Relaxed structures from a DFT study of Mn at the Σ19 (331)[1-10] symmetric tilt grain boundary in fcc Cu

They can include metastable forms and reference structures, such as a clean host or a free molecule. Learned potentials proposed many of the starting structures, and made any amorphous part.

A periodic cell (Cu223Mn, net moment 4.2 μB), relaxed in r2SCAN with the first 40 atoms held:
224
Lattice="10.1135 0 0 5.0567 11.0209 0 0 0 23.4153" pbc="T T T"
Cu 6.321 10.588 0.041
Cu 8.849 10.588 0.041
Cu 11.377 10.588 0.041
Cu 13.906 10.588 0.041
Cu 3.793 7.366 0.924
Cu 6.321 7.366 0.924
Cu 8.849 7.366 0.924
Cu 11.377 7.366 0.924
Cu 2.528 1.456 1.102
Cu 5.057 1.456 1.102
Cu 7.585 1.456 1.102
Cu 10.113 1.456 1.102
Cu 3.793 3.481 1.735
Cu 6.321 3.481 1.735
Cu 8.849 3.481 1.735
Cu 11.377 3.481 1.735
Cu 5.057 9.271 1.764
Cu 7.585 9.271 1.764
Cu 10.113 9.271 1.764
Cu 12.641 9.271 1.764
Cu 2.528 3.761 21.651
Cu 5.057 3.761 21.651
Cu 7.585 3.761 21.651
Cu 10.113 3.761 21.651
Cu 6.321 8.992 21.681
Cu 8.849 8.992 21.681
Cu 11.377 8.992 21.681
Cu 13.906 8.992 21.681
Cu 5.057 6.966 22.313
Cu 7.585 6.966 22.313
Cu 10.113 6.966 22.313
Cu 12.641 6.966 22.313
Cu 1.264 1.856 22.492
Cu 3.793 1.856 22.492
Cu 6.321 1.856 22.492
Cu 8.849 1.856 22.492
Cu 3.793 5.078 23.374
Cu 6.321 5.078 23.374
Cu 8.849 5.078 23.374
Cu 11.377 5.078 23.374
Cu 5.056 5.628 2.312
Cu 7.583 5.629 2.31
Cu 10.112 5.63 2.308
Cu 12.642 5.629 2.309
Cu 1.263 0.128 2.716
Cu 3.792 0.13 2.718
Cu 6.318 0.13 2.718
Cu 8.847 0.128 2.716
Cu 3.792 7.7 3.335
Cu 6.316 7.7 3.335
Cu 8.846 7.698 3.337
Cu 11.375 7.698 3.337
Cu 2.527 2.154 3.488
Cu 5.055 2.155 3.487
Cu 7.583 2.154 3.488
Cu 10.111 2.15 3.468
Cu 3.79 4.242 4.119
Cu 6.319 4.242 4.119
Cu 8.845 4.245 4.109
Cu 11.378 4.245 4.11
Cu 5.054 9.69 4.281
Cu 7.584 9.69 4.281
Cu 10.111 9.691 4.284
Cu 12.638 9.69 4.281
Cu 5.055 6.257 4.918
Cu 7.577 6.262 4.91
Cu 10.111 6.254 4.91
Cu 12.646 6.262 4.911
Cu 1.264 0.683 5.143
Cu 3.791 0.689 5.149
Cu 6.319 0.689 5.149
Cu 8.846 0.683 5.143
Cu 10.111 2.746 5.818
Cu 2.521 2.749 5.863
Cu 5.055 2.75 5.858
Cu 7.588 2.749 5.863
Cu 3.79 8.26 5.85
Cu 6.319 8.26 5.85
Cu 8.85 8.251 5.85
Cu 11.372 8.252 5.85
Cu 8.834 4.826 6.549
Cu 11.386 4.825 6.549
Cu 3.793 4.816 6.562
Cu 6.314 4.816 6.562
Cu 7.591 10.249 6.78
Cu 12.63 10.249 6.78
Cu 5.054 10.258 6.782
Cu 10.111 10.257 6.787
Cu 5.055 6.837 7.425
Cu 7.578 6.836 7.424
Cu 10.112 6.826 7.426
Cu 12.645 6.836 7.425
Cu 1.279 1.226 7.594
Cu 3.795 1.248 7.596
Cu 6.312 1.247 7.596
Cu 8.828 1.226 7.594
Cu 2.552 3.343 8.232
Cu 5.054 3.346 8.226
Cu 7.555 3.344 8.231
Mn 10.11 3.332 8.234
Cu 6.319 8.831 8.37
Cu 8.848 8.82 8.372
Cu 11.375 8.82 8.372
Cu 13.905 8.831 8.37
Cu 3.794 5.38 8.995
Cu 6.314 5.38 8.994
Cu 8.833 5.396 9.003
Cu 11.389 5.395 9.003
Cu 5.053 10.902 9.403
Cu 7.586 10.888 9.403
Cu 10.11 10.886 9.402
Cu 12.633 10.889 9.403
Cu 5.052 7.261 9.946
Cu 1.28 2.007 10.016
Cu 3.796 2.014 9.981
Cu 6.308 2.014 9.981
Cu 8.824 2.007 10.016
Cu 7.571 7.266 9.953
Cu 10.109 7.257 9.953
Cu 12.647 7.266 9.953
Cu 2.523 4.046 10.608
Cu 5.053 4.043 10.606
Cu 7.582 4.046 10.608
Cu 10.11 4.064 10.637
Cu 6.309 9.167 10.787
Cu 8.842 9.157 10.79
Cu 11.371 9.157 10.79
Cu 13.903 9.167 10.787
Cu 3.788 5.933 11.667
Cu 6.311 5.933 11.667
Cu 8.836 5.944 11.674
Cu 11.377 5.944 11.675
Cu 1.262 0.408 11.782
Cu 3.79 0.418 11.759
Cu 6.327 0.418 11.759
Cu 8.856 0.408 11.782
Cu 3.796 3.648 12.634
Cu 6.321 3.647 12.634
Cu 8.845 3.651 12.644
Cu 11.385 3.651 12.645
Cu 5.055 9.533 12.821
Cu 7.584 9.541 12.817
Cu 10.112 9.549 12.816
Cu 12.64 9.541 12.817
Cu 2.531 1.744 13.479
Cu 5.058 1.741 13.475
Cu 7.585 1.744 13.478
Cu 10.115 1.749 13.483
Cu 3.79 7.519 13.453
Cu 6.322 7.519 13.453
Cu 8.85 7.527 13.457
Cu 11.375 7.527 13.457
Cu 2.529 5.379 14.03
Cu 5.056 5.377 14.029
Cu 7.584 5.379 14.03
Cu 10.113 5.38 14.027
Cu 6.32 10.88 14.427
Cu 8.849 10.88 14.427
Cu 11.379 10.88 14.427
Cu 13.908 10.88 14.427
Cu 3.793 3.311 15.052
Cu 6.321 3.311 15.051
Cu 8.85 3.311 15.057
Cu 11.378 3.311 15.057
Cu 5.058 8.854 15.2
Cu 7.585 8.857 15.198
Cu 10.115 8.857 15.2
Cu 12.644 8.857 15.199
Cu 3.793 6.766 15.831
Cu 6.322 6.766 15.831
Cu 8.85 6.767 15.832
Cu 11.378 6.767 15.832
Cu 2.528 1.317 15.995
Cu 5.057 1.317 15.994
Cu 7.585 1.316 15.995
Cu 10.113 1.316 15.997
Cu 2.529 4.753 16.631
Cu 5.057 4.752 16.631
Cu 7.585 4.753 16.632
Cu 10.114 4.754 16.632
Cu 6.321 10.322 16.859
Cu 8.849 10.323 16.859
Cu 11.378 10.323 16.859
Cu 13.906 10.322 16.859
Cu 1.264 2.749 17.566
Cu 3.793 2.748 17.564
Cu 6.32 2.748 17.564
Cu 8.849 2.749 17.566
Cu 5.057 8.261 17.567
Cu 7.585 8.261 17.566
Cu 10.113 8.261 17.567
Cu 12.642 8.261 17.566
Cu 3.792 6.199 18.272
Cu 6.321 6.199 18.272
Cu 8.849 6.199 18.272
Cu 11.377 6.199 18.273
Cu 2.528 0.746 18.5
Cu 5.056 0.746 18.499
Cu 7.584 0.746 18.5
Cu 10.113 0.746 18.501
Cu 2.528 4.181 19.133
Cu 5.057 4.181 19.133
Cu 7.585 4.181 19.133
Cu 10.113 4.182 19.133
Cu 6.32 9.754 19.302
Cu 8.848 9.754 19.302
Cu 11.377 9.754 19.302
Cu 13.905 9.754 19.302
Cu 5.055 7.664 19.934
Cu 7.584 7.665 19.933
Cu 10.112 7.665 19.934
Cu 12.64 7.665 19.933
Cu 1.264 2.188 20.078
Cu 3.792 2.189 20.077
Cu 6.32 2.188 20.077
Cu 8.849 2.188 20.078
Cu 3.792 5.639 20.7
Cu 6.32 5.639 20.7
Cu 8.848 5.639 20.7
Cu 11.377 5.639 20.7
Cu 2.528 0.12 21.104
Cu 5.056 0.119 21.104
Cu 7.585 0.119 21.104
Cu 10.113 0.119 21.105

A periodic cell (Cu223Mn, net moment 4.3 μB), relaxed in r2SCAN with the first 40 atoms held:
224
Lattice="10.1135 0 0 5.0567 11.0209 0 0 0 23.4153" pbc="T T T"
Cu 6.321 10.588 0.041
Cu 8.849 10.588 0.041
Cu 11.377 10.588 0.041
Cu 13.906 10.588 0.041
Cu 3.793 7.366 0.924
Cu 6.321 7.366 0.924
Cu 8.849 7.366 0.924
Cu 11.377 7.366 0.924
Cu 2.528 1.456 1.102
Cu 5.057 1.456 1.102
Cu 7.585 1.456 1.102
Cu 10.113 1.456 1.102
Cu 3.793 3.481 1.735
Cu 6.321 3.481 1.735
Cu 8.849 3.481 1.735
Cu 11.377 3.481 1.735
Cu 5.057 9.271 1.764
Cu 7.585 9.271 1.764
Cu 10.113 9.271 1.764
Cu 12.641 9.271 1.764
Cu 2.528 3.761 21.651
Cu 5.057 3.761 21.651
Cu 7.585 3.761 21.651
Cu 10.113 3.761 21.651
Cu 6.321 8.992 21.681
Cu 8.849 8.992 21.681
Cu 11.377 8.992 21.681
Cu 13.906 8.992 21.681
Cu 5.057 6.966 22.313
Cu 7.585 6.966 22.313
Cu 10.113 6.966 22.313
Cu 12.641 6.966 22.313
Cu 1.264 1.856 22.492
Cu 3.793 1.856 22.492
Cu 6.321 1.856 22.492
Cu 8.849 1.856 22.492
Cu 3.793 5.078 23.374
Cu 6.321 5.078 23.374
Cu 8.849 5.078 23.374
Cu 11.377 5.078 23.374
Cu 5.056 5.631 2.311
Cu 7.584 5.631 2.311
Cu 10.112 5.63 2.307
Cu 12.641 5.631 2.311
Cu 1.262 0.13 2.716
Cu 3.791 0.13 2.715
Cu 6.319 0.13 2.715
Cu 8.847 0.13 2.716
Cu 3.79 7.699 3.34
Cu 6.318 7.699 3.34
Cu 8.846 7.699 3.34
Cu 11.375 7.699 3.34
Cu 2.527 2.16 3.48
Cu 5.055 2.16 3.48
Cu 7.583 2.16 3.481
Cu 10.112 2.161 3.479
Cu 3.792 4.253 4.115
Cu 6.319 4.253 4.115
Cu 8.848 4.252 4.114
Cu 11.376 4.252 4.114
Cu 5.054 9.694 4.284
Cu 7.583 9.693 4.282
Cu 10.111 9.693 4.282
Cu 12.639 9.693 4.282
Cu 5.055 6.264 4.925
Cu 7.583 6.263 4.924
Cu 10.112 6.262 4.919
Cu 12.64 6.263 4.925
Cu 1.26 0.699 5.138
Cu 3.791 0.697 5.136
Cu 6.319 0.697 5.136
Cu 8.849 0.699 5.137
Cu 2.526 2.764 5.845
Cu 5.054 2.764 5.846
Cu 7.583 2.764 5.845
Cu 10.111 2.764 5.847
Cu 6.319 8.265 5.858
Cu 8.847 8.262 5.855
Cu 11.376 8.262 5.856
Cu 13.903 8.265 5.858
Cu 3.79 4.824 6.567
Cu 6.319 4.824 6.567
Cu 8.846 4.822 6.561
Cu 11.376 4.823 6.562
Cu 5.054 10.275 6.783
Cu 7.578 10.278 6.774
Cu 10.11 10.27 6.774
Cu 12.644 10.278 6.774
Cu 5.055 6.839 7.434
Cu 7.583 6.84 7.44
Cu 10.111 6.834 7.438
Cu 12.64 6.84 7.44
Cu 1.258 1.278 7.575
Cu 3.791 1.269 7.568
Cu 6.316 1.269 7.568
Cu 8.849 1.278 7.575
Cu 7.576 3.35 8.216
Cu 2.531 3.35 8.216
Cu 5.054 3.356 8.22
Cu 10.11 3.361 8.221
Cu 6.317 8.835 8.366
Cu 8.84 8.839 8.357
Cu 11.383 8.838 8.358
Cu 13.906 8.834 8.366
Cu 3.795 5.382 9.005
Cu 6.313 5.382 9.005
Cu 8.829 5.373 8.994
Cu 11.392 5.373 8.994
Cu 5.053 10.919 9.377
Cu 7.566 10.927 9.354
Cu 10.11 10.918 9.359
Cu 12.653 10.927 9.355
Cu 1.254 2.031 9.969
Cu 3.786 2.015 9.956
Cu 6.317 2.015 9.956
Cu 8.849 2.031 9.969
Cu 5.052 7.269 9.96
Cu 7.562 7.271 9.984
Cu 12.656 7.27 9.985
Mn 10.109 7.274 10.068
Cu 2.534 4.03 10.603
Cu 5.052 4.024 10.608
Cu 7.571 4.029 10.603
Cu 10.109 4.064 10.605
Cu 6.302 9.201 10.77
Cu 13.911 9.201 10.77
Cu 8.8 9.27 10.751
Cu 11.414 9.27 10.751
Cu 3.802 5.91 11.674
Cu 6.298 5.911 11.673
Cu 8.797 5.865 11.728
Cu 11.416 5.865 11.728
Cu 1.272 0.443 11.759
Cu 8.848 0.443 11.76
Cu 3.8 0.47 11.777
Cu 6.32 0.471 11.778
Cu 3.791 3.62 12.637
Cu 6.326 3.62 12.637
Cu 8.854 3.577 12.621
Cu 11.376 3.576 12.62
Cu 5.056 9.55 12.811
Cu 7.581 9.549 12.808
Cu 10.112 9.541 12.778
Cu 12.643 9.549 12.808
Cu 3.79 7.516 13.443
Cu 6.323 7.516 13.443
Cu 8.852 7.519 13.436
Cu 11.374 7.519 13.436
Cu 2.533 1.723 13.512
Cu 5.059 1.74 13.516
Cu 7.584 1.724 13.512
Cu 10.115 1.709 13.508
Cu 2.529 5.357 14.031
Cu 5.057 5.365 14.024
Cu 7.584 5.357 14.032
Cu 10.113 5.351 14.015
Cu 6.325 10.858 14.44
Cu 8.856 10.859 14.428
Cu 11.373 10.859 14.428
Cu 13.904 10.858 14.44
Cu 3.794 3.305 15.063
Cu 6.321 3.305 15.064
Cu 8.851 3.301 15.055
Cu 11.378 3.301 15.055
Cu 5.059 8.838 15.193
Cu 7.589 8.839 15.192
Cu 10.115 8.841 15.184
Cu 12.641 8.839 15.192
Cu 3.793 6.754 15.825
Cu 6.323 6.754 15.825
Cu 8.851 6.753 15.819
Cu 11.377 6.753 15.819
Cu 2.53 1.303 16.005
Cu 5.057 1.302 16.006
Cu 7.584 1.303 16.005
Cu 10.114 1.303 16.006
Cu 2.528 4.746 16.634
Cu 5.058 4.748 16.634
Cu 7.587 4.745 16.635
Cu 10.114 4.745 16.629
Cu 6.322 10.307 16.863
Cu 8.849 10.308 16.858
Cu 11.378 10.308 16.858
Cu 13.906 10.307 16.863
Cu 1.265 2.742 17.567
Cu 3.793 2.742 17.569
Cu 6.32 2.742 17.569
Cu 8.849 2.742 17.568
Cu 5.057 8.249 17.563
Cu 7.586 8.248 17.562
Cu 10.113 8.249 17.558
Cu 12.642 8.249 17.563
Cu 3.792 6.192 18.272
Cu 6.321 6.192 18.272
Cu 8.85 6.192 18.269
Cu 11.377 6.193 18.269
Cu 2.528 0.738 18.502
Cu 5.056 0.737 18.502
Cu 7.584 0.738 18.502
Cu 10.113 0.738 18.503
Cu 2.528 4.178 19.135
Cu 5.057 4.178 19.135
Cu 7.585 4.178 19.135
Cu 10.113 4.178 19.133
Cu 6.32 9.747 19.303
Cu 8.848 9.747 19.3
Cu 11.377 9.747 19.3
Cu 13.905 9.747 19.303
Cu 5.055 7.66 19.933
Cu 7.584 7.661 19.933
Cu 10.112 7.661 19.931
Cu 12.64 7.661 19.933
Cu 1.264 2.185 20.078
Cu 3.792 2.185 20.078
Cu 6.32 2.184 20.078
Cu 8.849 2.185 20.078
Cu 3.792 5.638 20.7
Cu 6.321 5.638 20.7
Cu 8.849 5.638 20.699
Cu 11.377 5.638 20.699
Cu 2.528 0.118 21.103
Cu 5.057 0.117 21.103
Cu 7.585 0.117 21.104
Cu 10.113 0.118 21.104

A periodic cell (Cu223Mn, net moment 4.2 μB), relaxed in r2SCAN with the first 40 atoms held:
224
Lattice="10.1135 0 0 5.0567 11.0209 0 0 0 23.4153" pbc="T T T"
Cu 6.321 10.588 0.041
Cu 8.849 10.588 0.041
Cu 11.377 10.588 0.041
Cu 13.906 10.588 0.041
Cu 3.793 7.366 0.924
Cu 6.321 7.366 0.924
Cu 8.849 7.366 0.924
Cu 11.377 7.366 0.924
Cu 2.528 1.456 1.102
Cu 5.057 1.456 1.102
Cu 7.585 1.456 1.102
Cu 10.113 1.456 1.102
Cu 3.793 3.481 1.735
Cu 6.321 3.481 1.735
Cu 8.849 3.481 1.735
Cu 11.377 3.481 1.735
Cu 5.057 9.271 1.764
Cu 7.585 9.271 1.764
Cu 10.113 9.271 1.764
Cu 12.641 9.271 1.764
Cu 2.528 3.761 21.651
Cu 5.057 3.761 21.651
Cu 7.585 3.761 21.651
Cu 10.113 3.761 21.651
Cu 6.321 8.992 21.681
Cu 8.849 8.992 21.681
Cu 11.377 8.992 21.681
Cu 13.906 8.992 21.681
Cu 5.057 6.966 22.313
Cu 7.585 6.966 22.313
Cu 10.113 6.966 22.313
Cu 12.641 6.966 22.313
Cu 1.264 1.856 22.492
Cu 3.793 1.856 22.492
Cu 6.321 1.856 22.492
Cu 8.849 1.856 22.492
Cu 3.793 5.078 23.374
Cu 6.321 5.078 23.374
Cu 8.849 5.078 23.374
Cu 11.377 5.078 23.374
Cu 5.056 5.627 2.313
Cu 7.584 5.627 2.312
Cu 10.112 5.629 2.309
Cu 12.642 5.629 2.309
Cu 1.262 0.13 2.711
Cu 3.791 0.129 2.715
Cu 6.319 0.129 2.716
Cu 8.847 0.128 2.715
Cu 3.791 7.694 3.338
Cu 6.318 7.692 3.34
Cu 8.845 7.694 3.338
Cu 11.375 7.695 3.337
Cu 2.527 2.154 3.48
Cu 5.056 2.155 3.483
Cu 7.582 2.155 3.483
Cu 10.111 2.154 3.481
Cu 3.791 4.242 4.119
Cu 6.319 4.244 4.12
Cu 8.847 4.242 4.12
Cu 11.376 4.243 4.103
Cu 5.057 9.69 4.276
Cu 7.58 9.689 4.277
Cu 10.111 9.687 4.28
Cu 12.64 9.688 4.28
Cu 5.054 6.252 4.925
Cu 7.584 6.252 4.925
Cu 10.11 6.253 4.915
Cu 12.642 6.253 4.915
Cu 1.262 0.685 5.136
Cu 3.792 0.686 5.139
Cu 6.319 0.686 5.142
Cu 8.846 0.686 5.139
Cu 2.527 2.747 5.846
Cu 10.111 2.747 5.846
Cu 3.798 8.26 5.845
Cu 8.839 8.26 5.845
Cu 11.375 8.251 5.846
Cu 5.054 2.751 5.853
Cu 7.583 2.751 5.853
Cu 6.319 8.254 5.853
Cu 11.375 4.803 6.543
Cu 3.787 4.81 6.574
Cu 6.318 4.811 6.571
Cu 8.85 4.811 6.574
Cu 5.054 10.259 6.777
Cu 7.582 10.258 6.777
Cu 10.114 10.251 6.779
Cu 12.635 10.251 6.779
Cu 5.058 6.826 7.433
Cu 7.579 6.826 7.433
Cu 10.097 6.836 7.415
Cu 12.654 6.836 7.415
Cu 1.261 1.248 7.571
Cu 3.798 1.241 7.573
Cu 6.318 1.25 7.581
Cu 8.838 1.241 7.573
Cu 2.541 3.319 8.217
Cu 5.059 3.341 8.226
Cu 7.577 3.34 8.226
Cu 10.094 3.319 8.217
Cu 6.319 8.824 8.366
Cu 8.843 8.824 8.365
Cu 11.376 8.809 8.367
Cu 13.909 8.824 8.365
Cu 3.808 5.366 9.018
Cu 6.318 5.367 9.012
Cu 8.829 5.367 9.018
Mn 11.375 5.364 9.025
Cu 5.054 10.889 9.376
Cu 7.58 10.889 9.375
Cu 10.111 10.88 9.379
Cu 12.636 10.881 9.379
Cu 1.259 1.996 9.95
Cu 3.799 1.988 9.951
Cu 6.316 1.995 9.961
Cu 8.833 1.988 9.951
Cu 5.056 7.264 9.956
Cu 7.577 7.264 9.956
Cu 10.091 7.286 9.97
Cu 12.657 7.287 9.97
Cu 2.543 3.974 10.64
Cu 5.057 4.008 10.621
Cu 7.577 4.009 10.621
Cu 10.091 3.975 10.64
Cu 6.314 9.174 10.781
Cu 8.828 9.192 10.781
Cu 11.37 9.179 10.784
Cu 13.913 9.193 10.782
Cu 3.783 5.916 11.661
Cu 6.314 5.922 11.663
Cu 8.844 5.917 11.662
Cu 11.371 5.915 11.669
Cu 1.266 0.432 11.757
Cu 3.794 0.439 11.763
Cu 6.323 0.43 11.762
Cu 8.852 0.439 11.764
Cu 3.806 3.661 12.672
Cu 6.322 3.657 12.656
Cu 8.838 3.661 12.672
Cu 11.379 3.659 12.664
Cu 5.056 9.555 12.814
Cu 7.581 9.555 12.814
Cu 10.108 9.555 12.809
Cu 12.643 9.554 12.809
Cu 3.792 7.526 13.437
Cu 6.32 7.528 13.439
Cu 8.847 7.526 13.438
Cu 11.376 7.53 13.44
Cu 5.059 1.746 13.485
Cu 7.585 1.746 13.486
Cu 2.53 1.75 13.483
Cu 10.114 1.75 13.483
Cu 2.528 5.39 14.04
Cu 5.058 5.391 14.038
Cu 7.583 5.391 14.038
Cu 10.113 5.39 14.04
Cu 6.321 10.886 14.427
Cu 8.849 10.884 14.427
Cu 11.378 10.881 14.424
Cu 13.907 10.884 14.427
Cu 3.792 3.313 15.07
Cu 6.321 3.315 15.064
Cu 8.85 3.313 15.07
Cu 11.378 3.314 15.066
Cu 5.058 8.858 15.192
Cu 7.586 8.858 15.192
Cu 10.114 8.857 15.19
Cu 12.644 8.857 15.19
Cu 3.793 6.774 15.83
Cu 6.321 6.774 15.83
Cu 8.849 6.774 15.83
Cu 11.378 6.773 15.83
Cu 2.528 1.317 15.999
Cu 5.057 1.316 15.998
Cu 7.585 1.316 15.998
Cu 10.113 1.317 15.999
Cu 2.529 4.76 16.638
Cu 5.057 4.76 16.636
Cu 7.585 4.76 16.636
Cu 10.114 4.76 16.638
Cu 6.321 10.322 16.857
Cu 8.849 10.322 16.857
Cu 11.378 10.322 16.855
Cu 13.906 10.322 16.857
Cu 8.849 2.75 17.569
Cu 1.264 2.751 17.568
Cu 3.793 2.75 17.569
Cu 6.321 2.751 17.568
Cu 5.057 8.263 17.564
Cu 7.584 8.263 17.565
Cu 10.113 8.263 17.563
Cu 12.641 8.263 17.563
Cu 3.792 6.203 18.273
Cu 6.321 6.202 18.274
Cu 8.849 6.203 18.273
Cu 11.377 6.203 18.274
Cu 2.528 0.746 18.5
Cu 5.056 0.746 18.5
Cu 7.584 0.746 18.5
Cu 10.113 0.746 18.5
Cu 2.528 4.184 19.135
Cu 5.056 4.184 19.135
Cu 7.585 4.184 19.135
Cu 10.113 4.184 19.136
Cu 6.32 9.755 19.302
Cu 8.848 9.754 19.301
Cu 11.377 9.754 19.301
Cu 13.905 9.754 19.302
Cu 5.055 7.666 19.933
Cu 7.583 7.666 19.933
Cu 10.112 7.666 19.933
Cu 12.64 7.667 19.933
Cu 1.264 2.189 20.078
Cu 3.792 2.189 20.078
Cu 6.321 2.189 20.078
Cu 8.849 2.188 20.078
Cu 3.792 5.641 20.7
Cu 6.32 5.641 20.7
Cu 8.848 5.641 20.7
Cu 11.377 5.641 20.7
Cu 2.528 0.12 21.104
Cu 5.056 0.119 21.104
Cu 7.585 0.119 21.103
Cu 10.113 0.119 21.104

A slab (Cu223Mn, net moment 4.3 μB), relaxed in r2SCAN with the first 40 atoms held:
224
Lattice="10.1135 0 0 5.0567 11.0209 0 0 0 35.09" pbc="T T F"
Cu 2.552 3.727 16.193
Cu 5.08 3.727 16.193
Cu 7.609 3.727 16.193
Cu 10.136 3.727 16.193
Cu 6.344 9.017 16.222
Cu 8.873 9.017 16.222
Cu 11.401 9.017 16.222
Cu 13.929 9.017 16.222
Cu 5.08 7.002 16.866
Cu 7.609 7.002 16.866
Cu 10.136 7.002 16.866
Cu 12.665 7.002 16.866
Cu 1.288 1.802 16.977
Cu 3.816 1.802 16.977
Cu 6.344 1.802 16.977
Cu 8.873 1.802 16.977
Cu 3.816 5.092 17.889
Cu 6.344 5.092 17.889
Cu 8.873 5.092 17.889
Cu 11.401 5.092 17.889
Cu 6.344 10.6 18.014
Cu 8.873 10.6 18.014
Cu 11.401 10.6 18.014
Cu 13.929 10.6 18.014
Cu 3.816 7.354 18.901
Cu 6.344 7.354 18.901
Cu 8.873 7.354 18.901
Cu 11.401 7.354 18.901
Cu 2.552 1.525 19.023
Cu 5.08 1.525 19.023
Cu 7.609 1.525 19.023
Cu 10.136 1.525 19.023
Cu 3.816 3.534 19.698
Cu 6.344 3.534 19.698
Cu 8.873 3.534 19.698
Cu 11.401 3.534 19.698
Cu 5.08 9.261 19.727
Cu 7.609 9.261 19.727
Cu 10.136 9.261 19.727
Cu 12.665 9.261 19.727
Cu 5.084 5.943 6.393
Cu 1.293 0.421 6.462
Cu 3.823 0.43 6.463
Cu 6.345 0.43 6.463
Cu 8.876 0.421 6.462
Cu 7.61 5.925 6.478
Cu 10.141 5.931 6.474
Cu 12.673 5.924 6.479
Cu 3.808 3.878 7.095
Cu 6.361 3.879 7.096
Cu 8.885 3.905 7.16
Cu 11.398 3.905 7.16
Cu 5.084 9.441 7.164
Cu 7.622 9.447 7.17
Cu 10.141 9.439 7.174
Cu 12.659 9.447 7.17
Cu 5.083 1.925 7.95
Cu 7.618 1.913 7.95
Cu 10.14 1.91 7.947
Cu 3.809 7.464 7.935
Cu 6.357 7.464 7.935
Cu 2.548 1.913 7.95
Cu 8.879 7.447 7.956
Cu 11.401 7.447 7.956
Cu 2.525 5.361 8.822
Mn 5.082 5.353 8.759
Cu 7.639 5.362 8.822
Cu 10.139 5.368 8.824
Cu 6.345 10.879 8.834
Cu 8.875 10.89 8.835
Cu 11.402 10.89 8.835
Cu 13.933 10.88 8.834
Cu 3.803 3.29 9.619
Cu 6.361 3.289 9.619
Cu 8.88 3.304 9.618
Cu 11.397 3.304 9.618
Cu 5.081 8.846 9.635
Cu 7.613 8.857 9.639
Cu 10.138 8.86 9.641
Cu 12.663 8.858 9.638
Cu 3.807 6.832 10.446
Cu 6.357 6.832 10.446
Cu 8.879 6.83 10.442
Cu 11.398 6.83 10.442
Cu 2.546 1.284 10.463
Cu 5.082 1.292 10.461
Cu 7.618 1.284 10.463
Cu 10.139 1.289 10.457
Cu 2.556 4.757 11.236
Cu 7.608 4.758 11.236
Cu 10.139 4.76 11.239
Cu 5.082 4.751 11.253
Cu 6.343 10.301 11.303
Cu 8.874 10.309 11.305
Cu 11.403 10.309 11.305
Cu 13.935 10.301 11.303
Cu 1.289 2.721 12.087
Cu 3.816 2.717 12.091
Cu 6.347 2.717 12.091
Cu 8.875 2.721 12.087
Cu 5.082 8.287 12.099
Cu 7.615 8.296 12.102
Cu 10.138 8.293 12.099
Cu 12.662 8.297 12.102
Cu 3.817 6.219 12.859
Cu 6.347 6.219 12.859
Cu 8.873 6.219 12.855
Cu 11.403 6.219 12.855
Cu 2.552 0.714 12.973
Cu 5.082 0.714 12.973
Cu 7.612 0.714 12.973
Cu 10.139 0.715 12.97
Cu 2.554 4.171 13.686
Cu 5.083 4.169 13.695
Cu 7.611 4.171 13.686
Cu 10.139 4.173 13.685
Cu 6.346 9.75 13.807
Cu 13.932 9.75 13.807
Cu 8.876 9.752 13.811
Cu 11.402 9.752 13.81
Cu 5.084 7.679 14.487
Cu 7.613 7.678 14.487
Cu 10.141 7.678 14.486
Cu 12.669 7.678 14.487
Cu 1.29 2.161 14.575
Cu 3.819 2.158 14.576
Cu 6.349 2.159 14.575
Cu 8.878 2.16 14.574
Cu 3.818 5.636 15.271
Cu 6.347 5.636 15.271
Cu 8.875 5.635 15.27
Cu 11.403 5.635 15.271
Cu 2.553 0.103 15.59
Cu 5.082 0.104 15.594
Cu 7.61 0.103 15.591
Cu 10.138 0.102 15.59
Cu 5.08 5.649 20.298
Cu 7.609 5.649 20.299
Cu 10.137 5.649 20.298
Cu 12.665 5.649 20.299
Cu 1.289 0.157 20.624
Cu 3.817 0.157 20.624
Cu 6.345 0.157 20.624
Cu 8.873 0.157 20.624
Cu 3.814 7.695 21.319
Cu 6.343 7.695 21.319
Cu 8.871 7.695 21.319
Cu 11.399 7.695 21.319
Cu 2.551 2.192 21.416
Cu 5.079 2.192 21.416
Cu 7.607 2.192 21.416
Cu 10.136 2.192 21.416
Cu 3.814 4.269 22.094
Cu 6.342 4.269 22.094
Cu 8.87 4.269 22.094
Cu 11.399 4.269 22.094
Cu 5.078 9.71 22.215
Cu 7.607 9.71 22.215
Cu 10.135 9.71 22.215
Cu 12.663 9.71 22.215
Cu 5.078 6.258 22.92
Cu 7.607 6.258 22.92
Cu 10.135 6.257 22.92
Cu 12.663 6.258 22.92
Cu 1.286 0.733 23.041
Cu 3.814 0.733 23.041
Cu 6.343 0.733 23.041
Cu 8.871 0.733 23.041
Cu 2.552 2.803 23.803
Cu 5.08 2.803 23.803
Cu 7.608 2.804 23.803
Cu 10.137 2.804 23.803
Cu 3.815 8.259 23.814
Cu 6.343 8.259 23.814
Cu 8.872 8.259 23.814
Cu 11.4 8.259 23.814
Cu 3.815 4.83 24.587
Cu 6.343 4.83 24.587
Cu 8.871 4.83 24.587
Cu 11.4 4.83 24.587
Cu 5.079 10.301 24.665
Cu 7.607 10.301 24.664
Cu 10.136 10.301 24.665
Cu 12.664 10.301 24.664
Cu 5.08 6.823 25.436
Cu 7.608 6.823 25.436
Cu 10.136 6.823 25.436
Cu 12.665 6.823 25.436
Cu 1.287 1.327 25.457
Cu 3.816 1.327 25.458
Cu 6.344 1.327 25.457
Cu 8.873 1.327 25.457
Cu 2.551 3.383 26.228
Cu 5.079 3.383 26.228
Cu 7.607 3.383 26.228
Cu 10.136 3.383 26.228
Cu 6.344 8.855 26.263
Cu 8.872 8.855 26.263
Cu 11.4 8.855 26.263
Cu 13.929 8.855 26.263
Cu 3.815 5.426 27.103
Cu 6.344 5.426 27.103
Cu 8.872 5.426 27.104
Cu 11.4 5.426 27.104
Cu 5.081 10.936 27.141
Cu 7.609 10.936 27.14
Cu 10.137 10.936 27.141
Cu 12.666 10.936 27.14
Cu 1.287 1.922 27.894
Cu 3.816 1.922 27.894
Cu 6.344 1.922 27.894
Cu 8.873 1.922 27.894
Cu 5.08 7.402 27.911
Cu 7.609 7.402 27.911
Cu 10.137 7.402 27.911
Cu 12.665 7.402 27.911
Cu 2.552 3.932 28.594
Cu 5.08 3.932 28.594
Cu 7.609 3.932 28.594
Cu 10.137 3.932 28.594
Cu 6.346 9.417 28.613
Cu 8.874 9.417 28.613
Cu 11.403 9.417 28.613
Cu 13.931 9.417 28.613
